Relaxed structures from a DFT study of a vacancy of In in In2O3 (Ia-3)

They can include metastable forms and reference structures, such as a clean host or a free molecule. Learned potentials proposed many of the starting structures, and made any amorphous part.

A periodic cell (In63O96, charge +1, net moment 2 μB), relaxed in HSE06:
159
Lattice="0 -10.157 -10.157 0 -10.157 10.157 -10.157 0 10.157" pbc="T T T"
In -2.193 -10.147 -7.616
In -0.009 -7.626 -7.279
O -0.966 -11.57 -6.409
O -1.446 -8.824 -6.026
In -2.501 -12.373 -5.102
O -1.41 -13.887 -4.103
O -3.758 -8.81 -4.079
O -4.046 -11.598 -3.765
O -0.973 -6.513 -3.74
O -1.331 -11.123 -3.649
O -6.189 -9.701 -3.009
In -2.148 -5.034 -2.557
In -2.183 -15.253 -2.543
In -2.861 -10.153 -2.536
In 0 -17.804 -2.268
In -4.992 -12.778 -2.292
O -6.197 -10.577 -2.05
O -3.716 -14.277 -1.416
O -0.975 -13.817 -1.351
O -1.328 -9.185 -1.423
O -0.949 -3.637 -1.356
O -4.038 -8.7 -1.304
O -1.399 -16.597 -0.987
O -3.769 -11.496 -1
O -1.408 -6.411 -0.984
In -5.084 -15.216 0.008
In -0.006 -15.246 -0.012
In -2.545 -13.035 -0.006
In -7.727 -12.394 0.043
In -2.485 -7.93 0.03
In -0.002 -5.08 -0.008
In -5.053 -5.037 0.017
In -2.534 -2.89 -0.025
In -0.081 -0.124 -0.029
In -5.005 -10.08 0.055
O -1.449 -11.492 0.932
O -6.483 -8.786 0.939
O -3.661 -16.568 0.977
O -3.647 -6.409 0.978
O -1.47 -1.372 1.004
O -6.091 -11.54 1.187
O -0.974 -18.917 1.337
O -4.13 -13.79 1.33
O -0.962 -8.747 1.341
O -4.094 -3.643 1.34
O -1.362 -14.267 1.403
O -1.341 -4.114 1.415
O -8.857 -11.151 1.477
O -3.708 -9.156 1.461
O -6.398 -6.013 1.453
In -0.022 -12.701 2.193
In -5.065 -7.598 2.216
In -0.027 -2.562 2.227
In -2.884 -15.233 2.538
In -7.306 -10.139 2.51
In -2.874 -5.074 2.542
In -2.175 -10.161 2.564
In -5.088 -12.687 2.857
In -0.017 -7.616 2.876
In -5.083 -2.556 2.874
O -1.356 -16.222 3.649
O -3.762 -11.131 3.633
O -3.714 -0.993 3.631
O -4.122 -16.672 3.745
O -6.42 -14.278 3.658
O -0.999 -11.573 3.711
O -8.828 -9.183 3.657
O -6.068 -8.744 3.708
O -4.102 -6.501 3.742
O -1.345 -6.048 3.653
O -6.433 -4.101 3.656
O -9.191 -13.808 3.751
O -6.514 -11.514 4.03
O -3.662 -13.895 4.092
O -1.41 -8.812 4.12
O -8.746 -6.436 4.101
O -3.654 -3.741 4.101
In -5.02 -0.067 5.032
In -2.538 -17.431 5.078
In -5.072 -15.246 5.068
In -0.004 -15.234 5.077
In -7.617 -13.048 5.067
In -2.526 -12.35 5.076
In -10.147 -10.158 5.087
In -5.09 -10.161 5.057
In -7.624 -7.963 5.075
In -2.541 -7.284 5.079
In -5.083 -5.093 5.063
In -0.013 -5.07 5.075
In -7.648 -2.888 5.059
O -1.403 -13.882 6.039
O -8.717 -11.512 6.046
O -3.678 -8.812 6.044
O -6.496 -6.436 6.047
O -6.458 -16.741 6.114
O -6.054 -13.874 6.416
O -4.143 -11.591 6.4
O -9.181 -8.743 6.427
O -0.991 -6.483 6.408
O -6.037 -3.678 6.394
O -3.703 -16.178 6.491
O -8.806 -14.285 6.505
O -1.381 -11.109 6.508
O -6.423 -9.194 6.484
O -3.739 -6.045 6.503
O -8.801 -4.153 6.495
In -10.142 -12.7 7.276
In -5.083 -7.611 7.273
In -4.961 -17.677 7.368
In -7.275 -15.25 7.622
In -7.952 -10.158 7.618
In -2.907 -10.155 7.608
In -7.278 -5.073 7.601
In -5.083 -12.697 7.953
In -10.139 -7.613 7.959
O -8.791 -16.258 8.734
O -3.726 -14.261 8.72
O -6.419 -11.124 8.746
O -1.342 -9.19 8.727
O -8.798 -6.046 8.748
O -6.012 -16.618 8.848
O -9.18 -11.576 8.808
O -4.123 -8.724 8.825
O -6.05 -6.44 8.816
O -9.167 -1.484 8.918
O -6.472 -3.564 9.135
O -6.498 -13.889 9.179
O -3.664 -11.494 9.182
O -8.715 -8.813 9.192
O -8.874 -18.879 9.442
In -7.554 -17.335 10.203
In -7.624 -12.356 10.157
In -10.146 -10.162 10.153
In -5.08 -10.158 10.173
In -2.536 -7.956 10.158
In -7.619 -7.272 10.173
O -8.748 -13.904 11.102
O -6.501 -8.803 11.201
O -8.744 -3.78 11.161
O -9.183 -16.663 11.494
O -6.061 -11.576 11.509
O -9.192 -6.511 11.498
O -8.825 -11.145 11.58
O -3.749 -9.172 11.599
O -6.418 -6.039 11.577
In -5.088 -7.621 12.381
In -7.982 -15.228 12.705
In -7.296 -10.177 12.722
In -7.967 -5.085 12.698
O -8.823 -9.163 13.774
O -9.213 -13.857 13.85
O -6.076 -8.745 14.054
O -8.743 -6.374 14.247
O -6.47 -11.501 14.269
In -7.717 -7.914 15.206
In -10.116 -10.142 15.296
O -8.877 -11.628 16.019
O -9.156 -8.623 16.515
In -10.079 -12.625 17.426

A periodic cell (In63O96, charge +2, net moment 3 μB), relaxed in HSE06:
159
Lattice="0 -10.157 -10.157 0 -10.157 10.157 -10.157 0 10.157" pbc="T T T"
In -2.19 -10.147 -7.615
In -0.012 -7.624 -7.275
O -0.965 -11.568 -6.411
O -1.443 -8.82 -6.025
In -2.493 -12.378 -5.099
O -1.408 -13.895 -4.093
O -3.759 -8.814 -4.08
O -4.045 -11.605 -3.764
O -0.968 -6.496 -3.735
O -1.328 -11.127 -3.65
O -6.207 -9.718 -3.017
In -2.171 -15.257 -2.534
In -2.857 -10.157 -2.537
In -2.171 -5.057 -2.54
In 0.001 -17.807 -2.258
In -4.97 -12.785 -2.282
O -6.207 -10.596 -2.058
O -3.708 -14.285 -1.409
O -1.328 -9.187 -1.424
O -0.968 -13.818 -1.339
O -4.045 -8.709 -1.31
O -0.977 -3.657 -1.324
O -1.396 -16.601 -0.981
O -3.76 -11.5 -0.994
O -1.408 -6.419 -0.981
In -5.077 -15.22 0.014
In -0.005 -15.247 -0.002
In -2.538 -13.039 0.004
In -7.726 -12.398 0.037
In -2.493 -7.936 0.025
In -0.009 -5.092 0.007
In -5.06 -5.044 0.017
In -2.553 -2.892 -0.004
In -0.08 -0.124 -0.031
In -5.012 -10.087 0.05
O -6.487 -8.793 0.937
O -3.657 -16.57 0.984
O -1.444 -11.495 0.951
O -3.649 -6.413 0.978
O -1.465 -1.373 1
O -6.093 -11.547 1.185
O -0.972 -18.917 1.335
O -4.124 -13.792 1.334
O -0.965 -8.747 1.337
O -4.099 -3.651 1.342
O -1.35 -14.261 1.423
O -6.4 -6.022 1.449
O -1.343 -4.116 1.425
O -8.856 -11.151 1.455
O -3.717 -9.161 1.452
In -0.012 -12.69 2.201
In -5.067 -7.603 2.212
In -0.027 -2.563 2.228
In -2.883 -15.236 2.541
In -2.19 -10.168 2.541
In -7.307 -10.139 2.508
In -2.874 -5.079 2.541
In -5.089 -12.69 2.856
In -0.027 -7.595 2.855
In -5.067 -2.554 2.871
O -3.75 -11.14 3.634
O -6.4 -4.135 3.633
O -3.717 -0.997 3.63
O -4.124 -16.679 3.749
O -1.35 -16.211 3.66
O -6.416 -14.277 3.661
O -9.185 -13.806 3.749
O -0.972 -11.554 3.748
O -8.826 -9.174 3.655
O -6.066 -8.742 3.711
O -4.099 -6.507 3.741
O -1.343 -6.042 3.658
O -6.506 -11.511 4.031
O -3.657 -13.902 4.099
O -1.465 -8.784 4.083
O -8.745 -6.411 4.112
O -3.649 -3.744 4.105
In -7.555 -2.972 5.039
In -5.012 -0.07 5.033
In -2.538 -17.432 5.079
In -5.077 -15.251 5.069
In -0.005 -15.225 5.085
In -7.613 -13.044 5.07
In -2.537 -12.357 5.076
In -10.143 -10.158 5.088
In -5.084 -10.157 5.057
In -0.081 -10.033 5.114
In -7.622 -7.958 5.076
In -2.553 -7.265 5.087
In -5.06 -5.113 5.066
In -0.009 -5.066 5.076
O -8.713 -11.509 6.05
O -6.468 -16.752 6.113
O -1.396 -13.87 6.064
O -3.666 -8.818 6.053
O -6.505 -6.424 6.055
O -6.051 -13.875 6.419
O -4.123 -11.59 6.406
O -9.177 -8.74 6.425
O -0.977 -6.501 6.407
O -6.017 -3.692 6.397
O -3.708 -16.186 6.491
O -8.804 -14.285 6.506
O -1.341 -11.116 6.516
O -6.417 -9.19 6.487
O -3.735 -6.051 6.515
O -8.794 -4.051 6.502
In -10.138 -12.699 7.282
In 0.001 -12.664 7.341
In -5.086 -7.616 7.283
In -4.97 -17.686 7.365
In -7.277 -15.25 7.625
In -7.948 -10.157 7.62
In -2.911 -10.157 7.62
In -7.277 -5.064 7.615
In -5.086 -12.698 7.957
In -10.138 -7.615 7.958
O -8.794 -16.263 8.737
O -3.735 -14.264 8.725
O -1.341 -9.198 8.724
O -8.804 -6.03 8.734
O -6.017 -16.622 8.843
O -9.177 -11.575 8.815
O -6.417 -11.124 8.753
O -4.123 -8.725 8.834
O -6.051 -6.439 8.821
O -9.152 -1.476 8.869
O -6.468 -3.562 9.127
O -6.505 -13.89 9.185
O -3.666 -11.496 9.187
O -8.713 -8.805 9.19
O -8.871 -18.888 9.432
In -7.555 -17.342 10.201
In -7.622 -12.356 10.163
In -10.143 -10.157 10.152
In -5.084 -10.157 10.182
In -2.537 -7.957 10.164
In -7.613 -7.27 10.169
O -8.745 -13.904 11.128
O -6.506 -8.803 11.209
O -8.747 -3.779 11.154
O -9.182 -16.664 11.5
O -6.066 -11.573 11.529
O -9.185 -6.508 11.491
O -8.826 -11.14 11.585
O -3.75 -9.175 11.605
O -6.416 -6.038 11.579
In -5.09 -7.624 12.384
In -7.98 -15.236 12.698
In -7.307 -10.175 12.732
In -7.961 -5.079 12.698
O -8.856 -9.163 13.785
O -9.182 -13.807 13.897
O -6.093 -8.767 14.055
O -8.747 -6.379 14.243
O -6.487 -11.521 14.303
In -7.726 -7.917 15.203
O -8.871 -11.584 15.965
O -9.152 -8.682 16.528

A periodic cell (In63O96, charge -3), relaxed in HSE06:
159
Lattice="0 -10.157 -10.157 0 -10.157 10.157 -10.157 0 10.157" pbc="T T T"
In -2.164 -10.128 -7.666
In -0.016 -7.616 -7.282
O -0.943 -11.566 -6.349
O -1.411 -8.809 -5.962
In -2.52 -12.327 -5.084
In 0 -5.079 -5.079
O -1.423 -13.886 -4.101
O -3.672 -8.807 -4.09
O -4.101 -11.581 -3.729
O -0.974 -6.494 -3.723
O -1.335 -11.12 -3.617
In 0 -12.69 -2.887
In -2.17 -15.241 -2.521
In -2.887 -10.158 -2.533
In -2.201 -5.075 -2.538
In -5.084 -12.677 -2.17
In -0.004 -7.617 -2.194
O -3.729 -14.258 -1.423
O -6.348 -11.1 -1.41
O -1.342 -9.186 -1.415
O -0.995 -3.676 -1.352
O -0.963 -13.773 -1.335
O -4.101 -8.725 -1.337
O -3.617 -11.492 -0.963
O -1.43 -6.437 -0.977
O -1.409 -16.505 -0.943
In -2.532 -13.044 -0.001
In -7.665 -12.322 0.029
In -5.071 -10.153 0.011
In 0 -10.157 0
In -2.54 -7.964 0.004
In -5.078 -5.079 0
In -0.011 -5.086 -0.004
In -2.54 -2.875 0.016
O -3.674 -16.587 0.946
O -1.415 -11.499 0.971
O -6.481 -8.805 0.996
O -3.663 -6.435 0.974
O -1.61 -1.484 1.176
O -4.089 -13.829 1.35
O -5.962 -11.569 1.347
O -0.971 -8.742 1.342
O -1.337 -14.258 1.432
O -3.72 -9.18 1.43
O -6.416 -6.046 1.418
O -1.348 -4.195 1.411
O -4.135 -3.685 1.355
O -1.176 -18.705 1.484
O -8.673 -11.333 1.609
In -5.082 -7.619 2.201
In -0.029 -2.492 2.164
In -2.883 -15.265 2.521
In -7.282 -10.173 2.54
In -2.193 -10.161 2.54
In -2.883 -5.086 2.541
In -5.071 -12.698 2.883
In 0.001 -7.625 2.887
In -5.049 -2.521 2.883
O -6.429 -14.271 3.647
O -4.114 -16.667 3.727
O -1.355 -16.179 3.685
O -9.211 -13.831 3.727
O -0.977 -11.587 3.72
O -3.722 -11.131 3.663
O -8.805 -9.161 3.676
O -6.046 -8.739 3.741
O -4.108 -6.495 3.742
O -1.35 -6.067 3.671
O -6.415 -4.108 3.662
O -3.727 -0.946 3.674
O -3.662 -13.899 4.108
O -6.472 -11.512 4.135
O -1.432 -8.82 4.101
O -8.739 -6.416 4.111
O -3.647 -3.727 4.114
In -7.636 -13.04 5.049
In -2.541 -17.431 5.086
In -5.089 -15.246 5.068
In -2.538 -12.358 5.082
In -5.078 -10.157 5.078
In -0.004 -10.168 5.071
In -10.153 -10.146 5.086
In -7.619 -7.956 5.075
In -2.521 -7.274 5.108
In -5.068 -5.068 5.089
In 0 -5.079 5.078
In -7.616 -2.883 5.071
In -5.078 0 5.078
O -6.509 -16.587 6.042
O -1.418 -13.898 6.046
O -3.685 -8.802 6.022
O -6.495 -6.415 6.049
O -8.725 -11.494 6.056
O -6.049 -13.819 6.415
O -4.111 -11.576 6.416
O -9.18 -8.727 6.437
O -0.946 -6.483 6.43
O -6.042 -3.648 6.429
O -6.43 -19.368 6.483
O -3.742 -16.206 6.495
O -8.807 -14.247 6.485
O -1.352 -11.153 6.481
O -6.435 -9.183 6.494
O -3.727 -6.043 6.509
O -8.802 -4.135 6.472
In -5.108 -17.793 7.274
In -5.086 -7.616 7.274
In -7.273 -15.228 7.615
In -7.963 -10.153 7.617
In -2.875 -10.141 7.616
In -7.274 -5.049 7.635
In -10.128 -17.822 7.992
In -5.075 -12.695 7.956
O -1.483 -8.981 8.548
O -8.809 -16.119 8.745
O -3.741 -14.268 8.739
O -6.437 -11.134 8.727
O -8.819 -6.056 8.725
O -8.981 -1.609 8.673
O -6.022 -16.629 8.802
O -9.185 -11.572 8.815
O -4.195 -8.745 8.809
O -6.067 -6.485 8.807
O -8.547 -18.83 8.98
O -6.494 -13.879 9.183
O -3.676 -11.509 9.161
O -8.742 -8.815 9.185
O -6.483 -3.727 9.211
In -7.616 -17.439 10.141
In -5.086 -10.161 10.146
In -2.491 -7.992 10.128
In -10.146 -15.228 10.161
In -7.617 -12.35 10.153
In -7.624 -7.27 10.157
In -5.078 -5.079 10.157
O -8.727 -13.877 11.134
O -6.54 -8.822 11.12
O -8.747 -3.809 11.1
O -9.161 -16.638 11.508
O -6.056 -11.589 11.494
O -9.194 -6.541 11.491
O -8.815 -11.129 11.572
O -3.808 -9.214 11.567
O -6.428 -6.057 11.58
In -5.073 -7.637 12.327
In -10.153 -12.697 12.35
In -7.955 -15.239 12.695
In -7.27 -10.157 12.689
In -7.987 -5.073 12.677
O -8.822 -9.194 13.773
O -9.183 -13.82 13.879
O -6.056 -8.734 13.886
O -6.485 -11.507 14.246
O -8.734 -6.428 14.257
In -7.636 -7.987 15.24
O -8.745 -11.505 16.119
O -9.214 -8.748 16.505
In -10.141 -12.698 17.439
In -7.992 -10.186 17.822

A periodic cell (In63O96, charge -2, net moment 1 μB), relaxed in HSE06:
159
Lattice="0 -10.157 -10.157 0 -10.157 10.157 -10.157 0 10.157" pbc="T T T"
In -2.188 -10.153 -7.631
In -0.004 -7.612 -7.253
O -0.968 -11.568 -6.41
O -1.429 -8.808 -6.019
In -2.534 -12.351 -5.074
In -0.004 -10.153 -5.072
O -1.418 -13.862 -4.11
O -3.68 -8.808 -4.104
O -4.112 -11.574 -3.734
O -1.346 -11.107 -3.65
O -0.967 -6.491 -3.727
In -0.004 -12.707 -2.889
In -2.127 -15.339 -2.53
In -2.887 -10.163 -2.532
In -2.193 -5.075 -2.533
In -5.056 -12.715 -2.186
In 0 -7.613 -2.192
O -3.73 -14.266 -1.445
O -0.953 -13.793 -1.351
O -6.385 -11.154 -1.428
O -1.343 -9.18 -1.425
O -4.103 -8.747 -1.349
O -0.973 -3.657 -1.349
O -3.64 -11.5 -0.962
O -1.421 -6.425 -0.968
O -1.609 -16.422 -0.816
In -0.013 -15.304 -0.033
In -2.516 -13.075 -0.03
In -7.618 -12.352 0
In -5.082 -10.155 0.001
In 0 -10.163 -0.009
In -2.54 -7.966 0
In -5.082 -5.086 0
In -0.004 -5.073 -0.002
In -2.538 -2.87 0.006
O -3.696 -16.606 1.001
O -1.419 -11.505 0.953
O -6.458 -8.795 0.999
O -3.652 -6.429 0.969
O -1.413 -1.363 1
O -4.106 -13.818 1.335
O -6.047 -11.579 1.341
O -0.962 -8.744 1.33
O -0.958 -18.893 1.396
O -1.341 -14.261 1.434
O -8.808 -11.143 1.435
O -3.723 -9.19 1.415
O -6.417 -6.043 1.422
O -1.345 -4.11 1.407
O -4.106 -3.664 1.351
In -0.002 -12.718 2.175
In -5.084 -7.606 2.196
In -0.003 -2.531 2.194
In -2.884 -15.25 2.516
In -2.201 -10.174 2.514
In -7.276 -10.143 2.527
In -2.881 -5.085 2.532
In -5.082 -12.701 2.873
In -0.005 -7.618 2.868
In -5.075 -2.545 2.885
O -1.329 -6.064 3.575
O -4.118 -16.658 3.747
O -1.354 -16.195 3.675
O -6.425 -14.261 3.655
O -9.197 -13.825 3.727
O -0.989 -11.607 3.709
O -3.741 -11.134 3.65
O -8.809 -9.184 3.673
O -6.049 -8.731 3.746
O -4.101 -6.5 3.74
O -6.426 -4.105 3.667
O -3.734 -0.969 3.663
O -3.662 -13.895 4.1
O -6.501 -11.501 4.104
O -1.428 -8.835 4.077
O -8.742 -6.411 4.138
O -3.658 -3.734 4.107
In -0.047 -10.192 5.03
In -2.545 -17.422 5.082
In -5.075 -15.225 5.081
In -0.001 -15.222 5.083
In -7.627 -13.044 5.074
In -2.557 -12.36 5.077
In -5.079 -10.155 5.078
In -7.621 -7.96 5.083
In -2.514 -7.271 5.096
In -5.074 -5.08 5.087
In -0.016 -5.101 5.089
In -7.621 -2.867 5.085
In -5.084 -0.006 5.084
O -6.485 -16.566 6.041
O -8.737 -11.494 6.048
O -3.659 -8.824 6.035
O -1.426 -13.89 6.05
O -6.52 -6.413 6.053
O -1.012 -6.467 6.317
O -6.046 -13.812 6.427
O -4.111 -11.579 6.426
O -9.19 -8.733 6.43
O -6.056 -3.646 6.421
O -6.464 -19.333 6.483
O -3.724 -16.201 6.496
O -8.801 -14.253 6.476
O -1.353 -11.139 6.468
O -6.432 -9.186 6.494
O -3.775 -6.05 6.514
O -8.816 -4.071 6.507
In -5.078 -17.768 7.274
In -0.009 -12.675 7.279
In -5.082 -7.615 7.267
In -7.281 -15.224 7.641
In -7.965 -10.156 7.62
In -2.886 -10.152 7.633
In -7.274 -5.065 7.622
In -5.08 -12.695 7.974
O -3.72 -14.274 8.743
O -6.439 -11.114 8.744
O -8.822 -6.037 8.725
O -5.991 -16.657 8.801
O -9.185 -11.571 8.81
O -4.165 -8.732 8.802
O -6.066 -6.495 8.81
O -9.172 -1.469 8.814
O -8.659 -16.027 8.909
O -1.485 -9.388 8.903
O -6.455 -13.857 9.203
O -3.703 -11.532 9.199
O -8.738 -8.803 9.186
O -6.498 -3.745 9.196
O -8.555 -19.127 9.306
In -10.138 -20.259 10.134
In -7.664 -17.436 10.113
In -2.482 -7.966 10.105
In -5.051 -5.096 10.14
In -7.621 -12.36 10.162
In -5.075 -10.148 10.155
In -7.616 -7.265 10.154
O -6.512 -8.812 11.133
O -8.737 -3.741 11.123
O -8.735 -13.872 11.158
O -6.051 -11.575 11.512
O -9.189 -6.506 11.481
O -9.188 -16.661 11.555
O -8.818 -11.112 11.58
O -3.735 -9.196 11.574
O -6.431 -6.045 11.574
In -5.066 -7.624 12.337
In -7.965 -15.237 12.685
In -7.272 -10.16 12.691
In -7.967 -5.072 12.684
O -8.807 -9.19 13.829
O -9.186 -13.799 13.912
O -6.035 -8.741 13.882
O -8.72 -6.424 14.232
O -6.501 -11.498 14.268
In -7.57 -7.914 15.186
O -8.733 -11.434 16.209
O -9.163 -8.764 16.496
In -7.956 -10.135 17.854

A periodic cell (In63O96, charge +1, net moment 2 μB), relaxed in HSE06:
159
Lattice="0 -10.157 -10.157 0 -10.157 10.157 -10.157 0 10.157" pbc="T T T"
In -2.175 -10.152 -7.644
In -0.023 -7.612 -7.273
O -0.962 -11.567 -6.421
O -1.45 -8.821 -6.011
In -0.003 -15.234 -5.071
In -2.485 -12.384 -5.11
O -1.408 -13.903 -4.096
O -3.77 -8.817 -4.08
O -4.039 -11.613 -3.775
O -1.329 -11.129 -3.656
O -0.976 -6.497 -3.729
O -6.197 -9.735 -3.028
In -2.149 -15.28 -2.523
In -2.862 -10.16 -2.543
In -2.184 -5.061 -2.537
In -4.962 -12.794 -2.29
O -6.189 -10.612 -2.069
O -3.704 -14.293 -1.414
O -1.331 -9.191 -1.431
O -0.974 -13.801 -1.34
O -4.047 -8.715 -1.314
O -0.992 -3.673 -1.331
O -1.404 -16.589 -0.962
O -3.758 -11.504 -1.001
O -1.411 -6.426 -0.977
In -5.073 -15.225 0.009
In -0.004 -15.237 0
In -2.539 -13.039 -0.001
In -7.718 -12.4 0.028
In -5.021 -10.09 0.046
In -2.502 -7.94 0.023
In -0.014 -5.086 0.002
In -2.542 -2.873 -0.002
O -1.447 -11.49 0.946
O -3.663 -16.575 0.986
O -6.471 -8.813 0.965
O -3.655 -6.415 0.976
O -1.411 -1.345 0.958
O -6.076 -11.568 1.181
O -4.123 -13.799 1.333
O -0.967 -8.743 1.329
O -4.102 -3.656 1.335
O -1 -18.897 1.366
O -1.356 -14.248 1.429
O -3.715 -9.164 1.447
O -6.433 -6.055 1.422
O -1.346 -4.108 1.424
O -8.824 -11.151 1.46
In -0.01 -12.687 2.199
In -5.083 -7.6 2.204
In -0.018 -2.541 2.201
In -2.884 -15.238 2.54
In -2.194 -10.166 2.536
In -7.297 -10.137 2.512
In -2.874 -5.083 2.535
In -0.028 -7.595 2.85
In -5.089 -12.692 2.853
In -5.065 -2.558 2.861
O -3.75 -11.141 3.635
O -6.398 -4.144 3.624
O -3.709 -1.001 3.616
O -4.131 -16.68 3.747
O -1.363 -16.203 3.675
O -6.418 -14.275 3.657
O -9.193 -13.803 3.736
O -0.975 -11.554 3.74
O -8.826 -9.169 3.654
O -6.062 -8.737 3.726
O -4.095 -6.513 3.737
O -1.342 -6.042 3.662
O -6.502 -11.51 4.033
O -3.661 -13.903 4.1
O -1.47 -8.785 4.073
O -8.749 -6.409 4.132
O -3.648 -3.748 4.099
In -7.555 -2.978 5.032
In -5.005 -0.076 5.021
In -2.546 -17.435 5.083
In -5.084 -15.255 5.07
In -0.007 -15.225 5.089
In -7.62 -13.042 5.061
In -2.537 -12.358 5.076
In -10.147 -10.152 5.081
In -5.081 -10.156 5.061
In -0.082 -10.033 5.106
In -7.624 -7.957 5.077
In -2.535 -7.266 5.102
In -5.053 -5.12 5.06
O -8.716 -11.501 6.042
O -6.473 -16.749 6.099
O -1.4 -13.873 6.064
O -3.664 -8.82 6.052
O -6.498 -6.425 6.055
O -6.051 -13.873 6.418
O -4.124 -11.59 6.409
O -9.18 -8.737 6.427
O -0.95 -6.52 6.433
O -6.013 -3.696 6.387
O -3.717 -16.194 6.493
O -8.798 -14.267 6.486
O -1.344 -11.123 6.507
O -6.42 -9.19 6.488
O -3.727 -6.053 6.514
O -8.792 -4.056 6.5
In -10.14 -12.701 7.275
In -0.002 -12.667 7.345
In -5.084 -7.617 7.281
In -4.993 -17.692 7.369
In -7.279 -15.241 7.633
In -7.952 -10.155 7.616
In -2.908 -10.158 7.626
In -7.276 -5.064 7.613
In -10.08 -17.845 7.964
In -5.083 -12.702 7.962
In -10.143 -7.614 7.958
O -8.802 -16.16 8.739
O -3.74 -14.269 8.732
O -6.424 -11.12 8.75
O -1.381 -9.205 8.727
O -8.807 -6.028 8.73
O -6.038 -16.635 8.84
O -9.181 -11.57 8.807
O -4.144 -8.723 8.834
O -6.055 -6.44 8.819
O -9.157 -1.534 8.877
O -6.458 -3.572 9.12
O -6.497 -13.878 9.187
O -3.678 -11.501 9.19
O -8.718 -8.802 9.189
O -8.878 -18.843 9.372
In -10.148 -10.156 10.147
In -7.649 -17.425 10.175
In -5.084 -15.221 10.171
In -7.625 -12.351 10.159
In -5.09 -10.153 10.177
In -2.527 -7.964 10.159
In -7.617 -7.266 10.167
O -8.747 -13.877 11.134
O -8.744 -3.783 11.145
O -6.514 -8.799 11.204
O -9.213 -16.613 11.541
O -6.069 -11.57 11.526
O -9.192 -6.506 11.484
O -8.829 -11.131 11.577
O -3.763 -9.183 11.602
O -6.421 -6.036 11.576
In -5.088 -7.627 12.377
In -7.983 -15.242 12.687
In -7.307 -10.175 12.724
In -7.967 -5.072 12.693
O -8.857 -9.162 13.757
O -9.183 -13.807 13.898
O -6.091 -8.773 14.047
O -8.745 -6.376 14.23
O -6.484 -11.528 14.296
In -7.728 -7.92 15.191
O -8.875 -11.592 15.95
O -9.167 -8.674 16.473
In -10.117 -10.171 20.252
